Relaxed structures: CdSe/Hg0.5625Mg0.4375Se on CdSe(001)

Each layer is strained to the substrate's lattice, and an alloy is one quasirandom cell.

A superlattice of the two layers (Cd24Hg13Mg11Se48), relaxed in r2SCAN:
96
Lattice="8.6479 0 0 0 8.6479 0 0 0 36.2657" pbc="T T T"
Cd 8.642 8.64 0.736
Cd 4.329 4.341 0.76
Cd 8.644 4.338 0.754
Cd 4.328 8.637 0.753
Se 2.161 4.324 2.281
Se 6.489 4.33 2.299
Se 2.156 8.642 2.265
Se 6.491 8.637 2.284
Cd 2.16 2.157 3.807
Cd 6.486 2.157 3.812
Cd 2.161 6.486 3.813
Cd 6.488 6.486 3.829
Se 0.001 2.158 5.344
Se 4.321 2.158 5.341
Se 4.32 6.487 5.349
Se 0.006 6.487 5.352
Cd 0.001 0.001 6.882
Cd 4.322 0.001 6.881
Cd 0.001 4.321 6.877
Cd 4.322 4.321 6.876
Se 2.161 -0.001 8.413
Se 2.161 4.323 8.41
Se 6.486 4.323 8.408
Se 6.485 8.647 8.411
Cd 2.16 2.162 9.942
Cd 6.486 2.162 9.942
Cd 2.159 6.484 9.944
Cd 6.486 6.485 9.943
Se -0.001 2.159 11.475
Se 4.322 2.161 11.469
Se 4.322 6.485 11.473
Se 8.647 6.487 11.479
Cd 4.32 0.001 13.003
Cd 8.647 0.001 13.015
Cd 0 4.321 13.006
Cd 4.321 4.321 13.001
Se 2.166 0.004 14.546
Se 6.476 0.008 14.538
Se 2.163 4.316 14.538
Se 6.483 4.315 14.531
Cd 2.174 2.162 16.089
Cd 6.468 2.162 16.084
Cd 2.178 6.482 16.064
Cd 6.466 6.485 16.05
Se 4.323 2.204 17.641
Se 8.642 2.162 17.593
Se 4.329 6.415 17.613
Se 8.639 6.503 17.558
Mg 4.327 4.316 19.106
Hg 8.613 4.35 19.133
Hg 4.341 8.616 19.134
Hg 8.64 8.645 19.149
Se 6.397 4.32 20.631
Se 2.222 4.417 20.572
Se 2.167 8.61 20.693
Se 6.486 8.638 20.735
Hg 2.185 2.227 22.113
Mg 6.497 2.184 22.063
Mg 2.154 6.472 22.118
Mg 6.474 6.45 22.084
Se 4.324 6.387 23.498
Se 8.632 6.382 23.491
Se 4.424 2.233 23.581
Se 8.579 2.237 23.566
Hg 4.365 8.611 24.988
Hg 8.624 8.613 24.987
Mg 4.342 4.334 25.054
Mg 8.633 4.332 25.056
Se 2.165 4.321 26.413
Se 6.486 4.42 26.477
Se 2.171 8.645 26.512
Se 6.49 8.6 26.602
Hg 2.178 2.187 28.032
Hg 6.473 2.224 28.015
Hg 2.185 6.458 28.038
Mg 6.47 6.467 28.028
Se 4.398 6.4 29.541
Se 8.586 6.483 29.483
Se 4.326 2.212 29.614
Se 8.646 2.178 29.566
Mg 4.325 4.333 31.07
Hg 8.606 4.361 31.104
Hg 4.35 8.606 31.058
Hg 8.633 8.625 31.07
Se 2.218 4.42 32.536
Se 6.389 4.333 32.612
Se 2.167 8.586 32.596
Se 6.488 8.637 32.671
Hg 2.187 2.2 34.028
Mg 6.494 2.178 34.007
Mg 2.153 6.481 34.071
Mg 6.47 6.47 34.053
Se 8.635 6.479 35.448
Se 4.411 2.164 35.514
Se 8.591 2.17 35.49
Se 4.315 6.487 35.463
